Relaxed structures from a DFT study of interstitial H near the interface of orthorhombic Hf0.5Zr0.5O2(100) on amorphous SiO2

They can include metastable forms and reference structures, such as a clean host or a free molecule. Learned potentials proposed many of the starting structures, and made any amorphous part.

A periodic cell (HHf25O174Si37Zr25, charge -1), relaxed in r2SCAN:
262
Lattice="11.3069 0 0 0.0483 11.343 0 0 0 25.8547" pbc="T T T"
O 9.665 8.029 0.016
O 11.183 10.308 0.014
O 6.708 1.113 0.112
O 9.267 1.911 0.256
O 2.829 6.04 0.262
O 4.918 7.693 0.296
O 7.242 8.862 0.297
O 4.82 4.122 0.444
O 0.299 6.791 0.356
O 2.44 10.948 0.385
Zr 2.426 1.877 0.944
Hf 1.058 4.973 0.933
Zr 9.096 4.148 0.961
Hf 3.543 9.325 1.09
Zr 11.294 8.647 1.176
Zr 6.823 10.751 1.241
Zr 4.639 5.859 1.323
Hf 10.449 0.647 1.419
Hf 5.903 2.803 1.383
Hf 8.232 7.424 1.421
O 8.785 10.755 1.724
O 4.252 1.591 1.776
O 10.903 3.675 1.823
O 6.598 6.196 1.865
O 1.845 8.463 1.907
O 2.03 3.448 2.435
O 5.348 10.1 2.41
O 0.938 1.11 2.459
O 7.7 3.336 2.456
O 8.905 5.628 2.591
O 9.936 7.942 2.565
O 6.49 1.048 2.729
O 3.27 5.611 2.743
O 4.147 7.955 2.689
O 11.03 10.265 2.674
O 5.304 4.012 3.038
O 0.72 6.106 2.955
O 7.505 8.646 3.011
O 3.018 10.725 3.028
O 9.783 1.624 3.109
Zr 4.607 0.516 3.62
Zr 0.272 2.864 3.618
Zr 2.42 7.338 3.641
Zr 7.068 5.127 3.667
Zr 9.274 9.707 3.724
Hf 7.952 1.826 4.026
Hf 3.435 4.084 4.05
Hf 10.32 6.31 4.02
Hf 5.656 8.599 3.972
Hf 1.255 10.898 3.976
O 3.487 1.982 4.454
O 10.331 4.243 4.514
O 5.821 6.536 4.477
O 1.235 8.807 4.505
O 8.082 11.105 4.517
O 0.508 1.292 5.034
O 5.063 10.345 5.037
O 7.299 3.567 5.081
O 9.576 8.103 5.066
O 1.682 3.559 5.24
O 2.748 5.823 5.165
O 8.48 5.837 5.223
O 6.18 1.303 5.327
O 3.945 8.087 5.274
O 10.714 10.395 5.269
O 4.684 4.251 5.734
O 0.185 6.524 5.731
O 6.958 8.814 5.693
O 2.468 11.079 5.718
O 9.167 2.015 5.762
Zr 2.311 1.8 6.296
Zr 9.115 4.089 6.308
Zr 4.58 6.355 6.302
Zr 0.077 8.64 6.28
Zr 6.856 10.896 6.294
Hf 10.369 0.637 6.618
Hf 8.131 7.429 6.597
Hf 3.652 9.682 6.62
Hf 5.869 2.879 6.675
Hf 1.373 5.136 6.676
O 6.444 6.222 7.109
O 1.933 8.549 7.132
O 4.146 1.725 7.182
O 10.959 3.963 7.165
O 8.686 10.826 7.167
O 0.832 1.127 7.609
O 7.638 3.429 7.732
O 3.16 5.651 7.722
O 9.902 7.952 7.655
O 5.411 10.232 7.666
O 8.796 5.688 7.845
O 11.038 10.219 7.83
O 2.004 3.389 7.943
O 4.286 7.979 7.865
O 6.536 1.159 7.979
O 7.525 8.553 8.331
O 9.771 1.745 8.428
O 5.248 3.94 8.431
O 0.761 6.252 8.361
O 3.064 10.812 8.378
Zr 6.958 5.217 8.928
Zr 2.512 7.431 8.899
Zr 9.222 9.737 8.899
Zr 4.754 0.639 8.974
Zr 0.185 2.886 8.963
Hf 10.217 6.428 9.198
Hf 1.217 10.824 9.155
Hf 5.713 8.699 9.293
Hf 7.942 1.926 9.363
Hf 3.433 4.043 9.363
O 1.196 8.763 9.643
O 5.699 6.6 9.676
O 10.31 4.352 9.821
O 3.523 1.964 9.982
O 8.263 11.266 9.95
O 0.619 1.214 10.127
O 2.733 5.822 10.279
O 9.619 8.162 10.253
O 5.145 10.453 10.261
O 7.314 3.698 10.421
O 8.42 5.984 10.402
O 10.711 10.386 10.377
O 3.906 8.193 10.527
O 6.189 1.452 10.64
O 1.602 3.547 10.632
O 7.035 8.945 10.937
O 11.305 6.538 11.041
O 4.68 4.287 11.059
O 2.238 10.828 11.107
O 9.174 2.194 11.153
Zr 2.176 1.559 11.522
Zr 9.054 4.279 11.506
Zr 4.473 6.393 11.465
Zr 0.151 8.67 11.476
Hf 10.034 0.413 11.701
Zr 6.771 10.951 11.678
Hf 1.247 5.27 11.881
Hf 8.267 7.569 11.862
Hf 5.915 3.024 12.139
O 6.412 6.396 12.147
O 1.869 8.192 12.243
Hf 3.384 9.504 12.247
O 10.874 3.986 12.542
O 0.28 1.482 12.648
O 8.493 11.101 12.592
O 3.5 0.942 12.91
O 3.042 5.776 12.858
O 9.916 8.196 12.927
O 8.79 5.812 12.981
O 5.203 10.34 13.039
O 11.015 10.327 12.967
O 6.092 1.235 13.165
O 7.467 3.808 13.235
O 4.635 7.74 13.171
O 1.911 3.27 13.257
Si 0.296 2.875 13.452
O 7.311 8.302 13.539
O 4.533 3.384 13.572
Si 6.126 7.25 13.575
Si 4.795 0.43 13.758
O 0.834 5.842 13.803
Si 10.397 9.281 14.077
O 2.758 9.839 14.101
Si 7.831 5.16 14.151
Si 3.171 3.46 14.398
Si 2.32 6.087 14.352
O 6.496 6.018 14.602
O 0.404 8.701 14.803
O 11.104 2.691 14.926
O 2.902 4.83 15.202
O 2.621 7.419 15.181
Si 1.974 8.912 15.153
O 9.319 9.649 15.212
O 4.663 0.482 15.373
O 2.812 2.251 15.417
O 8.746 5.007 15.453
O 0.53 0.338 16.056
Si 4.024 1.658 16.317
Si 11.151 1.776 16.27
O 5.053 2.908 16.389
O 9.578 7.388 16.443
O 9.604 1.523 16.649
O 1.988 9.572 16.64
Si 9.375 5.82 16.732
Si 9.356 8.987 16.738
O 7.503 3.008 17.142
O 10.774 5.073 17.085
Si 0.763 10.488 17.173
O 0.57 2.695 17.385
O 10.719 9.624 17.383
Si 6.01 3.387 17.598
O 8.095 9.286 17.667
O 3.576 1.292 17.827
Si 8.703 2.187 17.819
O 5.91 4.951 17.881
O 8.47 5.595 18.026
Si 11.052 3.876 18.143
O 6.6 7.39 18.255
Si 7.001 5.915 18.625
O 1.12 11.233 18.565
O 8.006 1.069 18.705
O 9.684 3.169 18.668
O 5.536 2.585 18.924
Si 7.227 8.772 19.087
Si 4.189 1.763 19.279
O 0.602 4.419 19.37
O 5.589 9.126 19.483
O 10.08 0.027 19.809
O 1.314 6.984 19.763
Si 8.479 0.15 19.948
H 8.057 7.927 19.993
O 7.708 10.163 19.99
Si 0.345 10.972 19.965
O 4.578 0.456 20.116
O 7.14 5.455 20.189
O 0.474 9.401 20.241
O 3.247 2.652 20.285
Si 1.153 5.503 20.396
O 3.066 8.889 20.501
Si 1.566 8.316 20.666
Si 4.689 8.895 20.764
O 2.608 5.089 20.916
O 5.04 4.292 21.125
O 0.959 0.483 21.16
O 8.26 1.013 21.295
Si 3.533 3.866 21.359
Si 6.529 4.743 21.486
O 5.027 7.484 21.497
Si 4.69 0.247 21.721
O 0.187 5.575 21.701
O 7.348 3.417 21.916
O 4.997 10.021 21.92
O 1.15 7.96 22.202
O 5.822 1.234 22.333
Si 7.325 1.844 22.263
O 3.284 0.624 22.395
Si 1.692 0.713 22.56
O 6.445 5.742 22.772
Si 0.471 6.648 22.879
O 3.351 3.646 22.97
Si 5.425 6.983 22.964
O 1.329 2.168 23.184
O 8.031 1.668 23.722
O 10.406 6.817 23.711
O 1.281 10.952 23.674
O 4.106 6.599 23.814
O 6.183 8.151 23.823
O 1.598 6.185 23.937
Si 2.489 2.878 24.108
Si 2.803 6.938 24.736
O 3.294 1.77 24.962
O 2.63 8.479 25.201
Si 7.884 1.994 25.254
Si 10.168 6.476 25.286
Si 5.866 8.684 25.289
Si 1.147 11.137 25.256
O 1.866 3.624 25.47
O 10.656 4.814 25.524
O 5.198 10.124 25.633
O 7.393 3.476 25.702
O 0.589 1.259 25.789
O 8.626 5.932 25.832

A periodic cell (HHf25O174Si37Zr25, charge -1), relaxed in r2SCAN:
262
Lattice="11.3069 0 0 0.0483 11.343 0 0 0 25.8547" pbc="T T T"
O 9.686 8.033 0.015
O 11.185 10.313 0.043
O 6.739 1.099 0.148
O 2.875 6.043 0.207
O 4.942 7.68 0.238
O 9.307 1.913 0.28
O 7.262 8.858 0.259
O 4.868 4.132 0.425
O 0.318 6.794 0.365
O 2.451 10.95 0.358
Zr 2.444 1.876 0.923
Zr 9.121 4.155 0.944
Hf 1.089 4.979 0.908
Hf 3.554 9.318 1.049
Zr 11.303 8.641 1.187
Zr 4.656 5.868 1.301
Zr 6.842 10.723 1.256
Hf 10.474 0.644 1.433
Hf 5.924 2.802 1.37
Hf 8.247 7.427 1.405
O 8.805 10.761 1.738
O 4.268 1.606 1.772
O 10.924 3.705 1.824
O 6.611 6.213 1.859
O 1.864 8.477 1.9
O 7.71 3.345 2.44
O 2.048 3.45 2.429
O 5.344 10.112 2.404
O 0.953 1.117 2.459
O 8.915 5.636 2.587
O 9.934 7.951 2.567
O 6.503 1.049 2.743
O 3.267 5.619 2.71
O 4.17 7.955 2.66
O 11.047 10.266 2.69
O 5.315 4.028 3.027
O 0.734 6.137 2.962
O 7.503 8.686 2.979
O 3.026 10.746 3.028
O 9.8 1.641 3.114
Zr 4.613 0.53 3.614
Zr 0.287 2.88 3.61
Zr 2.436 7.351 3.625
Zr 7.079 5.138 3.656
Zr 9.284 9.72 3.726
Hf 7.965 1.839 4.022
Hf 3.448 4.1 4.033
Hf 10.331 6.321 4.016
Hf 5.663 8.614 3.96
Hf 1.272 10.911 3.979
O 3.505 2.003 4.455
O 10.346 4.258 4.516
O 5.835 6.552 4.47
O 1.256 8.819 4.509
O 8.105 11.123 4.527
O 0.524 1.307 5.03
O 5.081 10.36 5.034
O 7.314 3.58 5.073
O 9.588 8.115 5.064
O 1.696 3.577 5.237
O 2.765 5.838 5.151
O 8.488 5.852 5.224
O 6.198 1.319 5.34
O 3.959 8.105 5.267
O 10.727 10.407 5.277
O 4.7 4.271 5.729
O 0.196 6.539 5.733
O 6.977 8.831 5.681
O 2.489 11.099 5.72
O 9.181 2.035 5.767
Zr 2.326 1.821 6.292
Zr 9.128 4.106 6.305
Zr 4.591 6.37 6.292
Zr 0.093 8.653 6.278
Zr 6.871 10.911 6.294
Hf 10.383 0.654 6.614
Hf 8.142 7.446 6.596
Hf 3.67 9.701 6.618
Hf 5.881 2.899 6.672
Hf 1.386 5.155 6.671
O 6.451 6.245 7.111
O 1.947 8.578 7.138
O 4.16 1.751 7.189
O 10.972 3.986 7.168
O 8.697 10.85 7.179
O 0.843 1.146 7.595
O 7.647 3.451 7.732
O 3.17 5.674 7.716
O 9.91 7.973 7.653
O 5.424 10.254 7.667
O 11.054 10.236 7.834
O 2.017 3.409 7.95
O 8.802 5.709 7.85
O 4.3 8.001 7.87
O 6.553 1.177 7.991
O 7.532 8.58 8.335
O 9.786 1.766 8.436
O 5.257 3.966 8.434
O 0.772 6.28 8.357
O 3.085 10.836 8.383
Zr 6.96 5.242 8.926
Zr 2.527 7.454 8.898
Zr 9.238 9.758 8.897
Zr 4.769 0.664 8.976
Zr 0.198 2.904 8.964
Hf 1.239 10.839 9.149
Hf 10.229 6.446 9.193
Hf 5.719 8.726 9.302
Hf 7.953 1.951 9.366
Hf 3.442 4.066 9.367
O 5.708 6.631 9.689
O 1.216 8.781 9.655
O 10.323 4.376 9.827
O 3.557 1.992 10.004
O 8.307 11.296 9.99
O 0.678 1.233 10.096
O 9.623 8.18 10.247
O 2.74 5.849 10.277
O 5.171 10.486 10.269
O 7.318 3.724 10.422
O 8.426 6.002 10.41
O 10.734 10.408 10.376
O 6.208 1.477 10.648
O 1.625 3.566 10.649
O 3.91 8.231 10.555
O 11.325 6.567 11.034
O 7.036 8.97 10.953
O 4.682 4.325 11.063
O 2.269 10.843 11.131
O 9.18 2.224 11.16
Zr 2.201 1.563 11.53
Zr 9.056 4.303 11.511
Zr 4.466 6.431 11.472
Zr 0.159 8.692 11.468
Hf 9.994 0.421 11.687
Zr 6.753 10.98 11.705
Hf 1.244 5.285 11.877
Hf 8.257 7.581 11.851
Hf 5.916 3.064 12.131
O 6.404 6.402 12.164
O 1.86 8.241 12.292
Hf 3.374 9.538 12.335
O 10.883 4.005 12.52
O 0.292 1.487 12.578
O 8.474 11.126 12.624
O 3.024 5.817 12.859
O 9.91 8.202 12.894
O 3.483 0.958 12.983
O 8.796 5.827 13.007
O 10.986 10.348 12.97
O 5.201 10.391 13.121
O 6.092 1.283 13.16
O 7.463 3.829 13.238
O 4.637 7.765 13.204
O 1.888 3.266 13.31
Si 0.272 2.861 13.413
O 7.312 8.313 13.542
O 4.523 3.414 13.577
Si 6.131 7.26 13.587
Si 4.811 0.506 13.818
O 0.813 5.862 13.799
Si 10.356 9.286 14.047
Si 7.84 5.165 14.171
O 2.72 9.868 14.193
Si 3.166 3.497 14.417
Si 2.293 6.123 14.354
O 6.515 6.042 14.629
O 10.927 2.594 14.811
O 0.334 8.702 14.814
O 2.903 4.88 15.199
O 2.566 7.446 15.211
Si 1.894 8.928 15.204
O 9.224 9.58 15.158
O 4.772 0.657 15.44
O 2.879 2.329 15.497
O 8.727 4.951 15.488
O 0.281 0.21 15.958
Si 10.987 1.696 16.162
Si 4.113 1.818 16.41
O 9.537 7.306 16.442
O 5.082 3.13 16.546
O 9.444 1.531 16.599
Si 9.227 8.889 16.648
O 1.797 9.547 16.711
Si 9.448 5.716 16.751
O 10.836 4.948 17.046
O 0.532 2.552 17.206
Si 0.533 10.458 17.166
O 7.508 3.083 17.386
O 7.799 9.11 17.429
O 10.463 9.612 17.425
Si 6.037 3.588 17.778
O 3.685 1.394 17.915
Si 8.719 2.167 17.897
Si 11.196 3.747 18.119
O 6.074 5.174 18.126
O 8.602 5.533 18.089
O 0.835 11.298 18.513
O 8.084 0.941 18.724
O 9.815 3.048 18.703
Si 7.09 8.894 18.906
Si 7.326 5.796 19
O 5.542 2.779 19.082
O 1.017 4.072 19.197
O 5.476 9.046 19.175
O 7.331 7.364 19.315
Si 4.234 1.88 19.394
H 10.704 5.592 19.621
O 1.321 6.906 19.647
O 7.798 9.942 19.911
Si 8.446 0.048 20.013
Si 0.316 10.922 20.005
O 10.066 11.223 20.142
O 4.728 0.566 20.18
Si 0.796 5.405 20.202
O 0.575 9.363 20.161
O 3.273 2.667 20.428
O 7.399 5.029 20.412
O 3.095 8.752 20.403
Si 1.577 8.173 20.572
Si 4.69 8.787 20.598
O 2.372 5.11 20.932
O 0.993 0.469 21.127
O 4.931 4.519 21.141
O 7.948 0.858 21.297
Si 3.408 4.023 21.373
O 5.196 7.444 21.354
Si 6.444 4.621 21.649
Si 4.683 0.141 21.744
O 5.084 9.922 21.693
O 0.121 5.438 21.758
O 1.153 7.864 22.116
O 7.021 3.226 22.206
O 3.252 0.377 22.396
Si 7.181 1.654 22.435
Si 1.688 0.662 22.551
O 5.739 0.968 22.644
O 6.445 5.737 22.838
Si 0.479 6.558 22.827
Si 5.446 7.013 22.893
O 3.362 3.725 23.003
O 1.404 2.137 23.155
O 4.069 6.714 23.675
O 10.438 6.838 23.706
O 1.198 10.942 23.671
O 8.097 1.491 23.771
O 6.182 8.199 23.757
O 1.592 6.176 23.945
Si 2.522 2.89 24.093
Si 2.805 6.954 24.683
O 3.33 1.782 24.95
O 2.636 8.487 25.189
Si 5.885 8.689 25.247
Si 7.929 1.95 25.279
Si 10.197 6.484 25.266
Si 1.136 11.135 25.253
O 1.876 3.609 25.468
O 10.681 4.818 25.512
O 5.214 10.121 25.62
O 7.435 3.447 25.663
O 0.599 1.262 25.787
O 8.65 5.937 25.822

A periodic cell (HHf25O174Si37Zr25, charge +1), relaxed in r2SCAN:
262
Lattice="11.3069 0 0 0.0483 11.343 0 0 0 25.8547" pbc="T T T"
O 11.183 10.265 0.017
O 6.724 1.071 0.148
O 2.882 6.007 0.144
O 4.934 7.643 0.205
O 7.258 8.845 0.247
O 9.3 1.889 0.276
O 0.355 6.787 0.285
O 4.872 4.125 0.387
O 2.435 10.927 0.363
Zr 2.406 1.843 0.961
Zr 9.105 4.12 0.96
Hf 1.103 4.989 0.982
Hf 3.557 9.333 1.086
Zr 11.296 8.61 1.19
Zr 4.644 5.84 1.306
Zr 6.831 10.703 1.275
Hf 10.456 0.616 1.434
Hf 5.899 2.786 1.352
Hf 8.218 7.407 1.4
O 8.795 10.746 1.729
O 4.243 1.599 1.764
O 10.918 3.695 1.818
O 6.593 6.208 1.852
O 1.865 8.442 1.858
O 7.677 3.325 2.423
O 2.018 3.409 2.44
O 5.31 10.085 2.397
O 0.933 1.092 2.452
O 9.905 7.933 2.548
O 3.166 5.583 2.636
O 8.891 5.614 2.576
O 6.473 1.028 2.737
O 4.161 7.911 2.653
O 11.036 10.24 2.675
O 0.685 6.136 2.911
O 5.274 4.056 2.982
O 7.48 8.687 2.955
O 3.007 10.718 3.001
O 9.78 1.628 3.097
Zr 4.594 0.515 3.622
Zr 0.253 2.858 3.625
Zr 2.423 7.337 3.624
Zr 7.059 5.125 3.655
Zr 9.269 9.705 3.723
Hf 7.942 1.821 4.021
Hf 3.422 4.088 4.018
Hf 10.3 6.311 4.016
Hf 5.649 8.596 3.963
Hf 1.255 10.89 3.98
O 3.491 1.997 4.441
O 10.327 4.25 4.505
O 5.817 6.538 4.458
O 1.238 8.801 4.48
O 8.088 11.109 4.514
O 0.505 1.29 5.027
O 5.063 10.346 5.025
O 7.289 3.566 5.056
O 2.753 5.822 5.113
O 9.568 8.101 5.05
O 1.675 3.564 5.229
O 8.468 5.839 5.215
O 6.178 1.305 5.329
O 3.938 8.092 5.255
O 10.716 10.393 5.265
O 9.165 2.025 5.75
O 4.682 4.26 5.707
O 0.189 6.531 5.705
O 6.96 8.819 5.665
O 2.481 11.092 5.699
Zr 2.307 1.812 6.291
Zr 9.104 4.093 6.305
Zr 4.573 6.356 6.287
Zr 0.074 8.642 6.274
Zr 6.852 10.901 6.292
Hf 10.364 0.645 6.614
Hf 8.121 7.438 6.593
Hf 3.652 9.691 6.615
Hf 5.856 2.89 6.666
Hf 1.363 5.145 6.661
O 6.43 6.24 7.1
O 1.929 8.569 7.119
O 4.138 1.747 7.178
O 10.95 3.986 7.158
O 8.681 10.844 7.163
O 0.827 1.141 7.6
O 9.892 7.968 7.639
O 7.624 3.446 7.722
O 3.146 5.669 7.694
O 5.405 10.247 7.661
O 8.78 5.704 7.842
O 11.038 10.231 7.827
O 1.993 3.406 7.939
O 4.28 7.994 7.862
O 6.529 1.173 7.981
O 0.752 6.282 8.338
O 7.512 8.576 8.322
O 9.764 1.766 8.419
O 5.236 3.967 8.421
O 3.062 10.83 8.369
Zr 6.941 5.238 8.919
Zr 2.507 7.45 8.884
Zr 9.216 9.758 8.891
Zr 4.747 0.657 8.972
Zr 0.175 2.904 8.959
Hf 1.217 10.848 9.148
Hf 10.21 6.445 9.182
Hf 5.702 8.725 9.295
Hf 7.931 1.949 9.357
Hf 3.421 4.059 9.355
O 1.21 8.79 9.646
O 5.694 6.628 9.683
O 10.305 4.38 9.817
O 3.524 1.988 9.986
O 8.28 11.298 9.967
O 0.624 1.233 10.12
O 9.607 8.18 10.235
O 2.726 5.847 10.264
O 5.151 10.482 10.266
O 7.297 3.727 10.422
O 8.409 6.006 10.404
O 10.713 10.405 10.366
O 3.892 8.227 10.548
O 6.186 1.479 10.642
O 1.598 3.569 10.634
O 7.026 8.974 10.94
O 11.314 6.575 11.017
O 9.168 2.234 11.145
O 4.657 4.317 11.059
O 2.263 10.86 11.125
Zr 2.181 1.576 11.523
Zr 9.043 4.31 11.5
Zr 4.459 6.427 11.459
Zr 0.145 8.695 11.451
Hf 10.008 0.444 11.672
Zr 6.75 10.986 11.693
Hf 8.246 7.592 11.841
Hf 1.235 5.297 11.859
Hf 5.909 3.073 12.124
O 6.393 6.412 12.163
O 1.839 8.255 12.298
Hf 3.367 9.535 12.309
O 10.868 4.027 12.518
O 0.273 1.512 12.628
O 8.48 11.137 12.598
O 3.009 5.838 12.849
O 9.899 8.223 12.891
O 3.481 1.024 12.974
O 8.79 5.846 13.004
O 10.996 10.368 12.95
O 5.175 10.416 13.104
O 6.096 1.298 13.158
O 7.456 3.845 13.245
O 4.622 7.781 13.191
O 1.897 3.313 13.274
Si 0.284 2.909 13.416
O 7.299 8.334 13.533
O 4.54 3.456 13.597
Si 6.115 7.283 13.576
Si 4.8 0.533 13.795
O 0.794 5.89 13.785
Si 10.346 9.323 14.02
Si 7.819 5.193 14.152
O 2.712 9.899 14.175
Si 2.273 6.157 14.334
Si 3.162 3.545 14.391
O 6.501 6.07 14.629
O 0.309 8.761 14.837
O 11.043 2.733 14.88
O 9.213 9.65 15.132
O 2.881 4.918 15.192
O 2.538 7.475 15.208
Si 1.885 8.963 15.18
O 4.756 0.696 15.424
O 2.848 2.38 15.483
O 8.704 5.011 15.495
O 0.368 0.315 15.96
Si 11.069 1.786 16.183
Si 4.091 1.857 16.368
O 5.046 3.18 16.543
O 9.528 7.391 16.456
O 9.518 1.596 16.599
Si 9.225 8.984 16.621
Si 9.413 5.805 16.721
O 1.802 9.579 16.704
O 10.815 5.048 17.066
Si 0.56 10.522 17.134
O 0.547 2.647 17.316
O 7.494 3.1 17.316
O 7.8 9.183 17.424
O 10.462 9.717 17.399
Si 6.033 3.606 17.747
Si 8.686 2.179 17.847
O 3.659 1.434 17.883
Si 11.061 3.816 18.092
O 8.647 5.598 18.118
O 6.095 5.182 18.152
O 0.819 0.029 18.487
O 8.064 0.95 18.674
O 9.724 3.108 18.706
Si 7.088 8.942 18.886
Si 7.338 5.836 18.997
O 5.562 2.778 19.057
O 5.473 9.095 19.177
Si 4.25 1.88 19.341
O 7.313 7.406 19.295
O 0.621 4.327 19.361
O 1.268 6.932 19.666
O 7.804 9.968 19.913
Si 8.44 0.081 19.978
Si 0.315 11.001 19.956
O 4.694 0.567 20.142
O 0.563 9.415 20.055
O 10.068 11.284 20.09
Si 1.241 5.455 20.263
O 3.29 2.715 20.383
O 7.492 5.085 20.421
O 3.101 8.73 20.401
Si 1.565 8.29 20.533
Si 4.717 8.823 20.604
O 2.611 5.129 20.972
O 0.989 0.481 21.125
O 5.078 4.419 21.207
O 7.967 0.904 21.26
O 5.215 7.469 21.342
Si 3.586 3.921 21.452
O 0.165 5.568 21.641
Si 4.679 0.194 21.723
Si 6.591 4.645 21.69
O 5.06 9.966 21.701
H 10.751 4.934 21.764
O 1.046 7.952 22.043
O 7.227 3.28 22.248
O 3.25 0.451 22.367
Si 7.23 1.681 22.432
Si 1.68 0.688 22.56
O 5.731 1.095 22.553
O 6.537 5.801 22.824
Si 0.483 6.74 22.917
Si 5.492 7.044 22.888
O 3.376 3.691 23.038
O 1.384 2.179 23.134
O 4.112 6.674 23.628
O 10.39 6.746 23.668
O 6.178 8.247 23.743
O 1.21 10.95 23.659
O 8.091 1.421 23.778
O 1.662 6.234 23.827
Si 2.503 2.864 24.146
Si 2.885 6.966 24.679
O 3.29 1.726 24.951
O 2.67 8.494 25.131
Si 7.92 1.913 25.286
Si 10.184 6.436 25.3
Si 5.873 8.686 25.255
Si 1.128 11.11 25.255
O 1.869 3.602 25.49
O 10.686 4.801 25.513
O 7.431 3.416 25.636
O 5.199 10.11 25.635
O 0.579 1.234 25.774
O 8.634 5.898 25.814
O 9.686 7.984 25.845
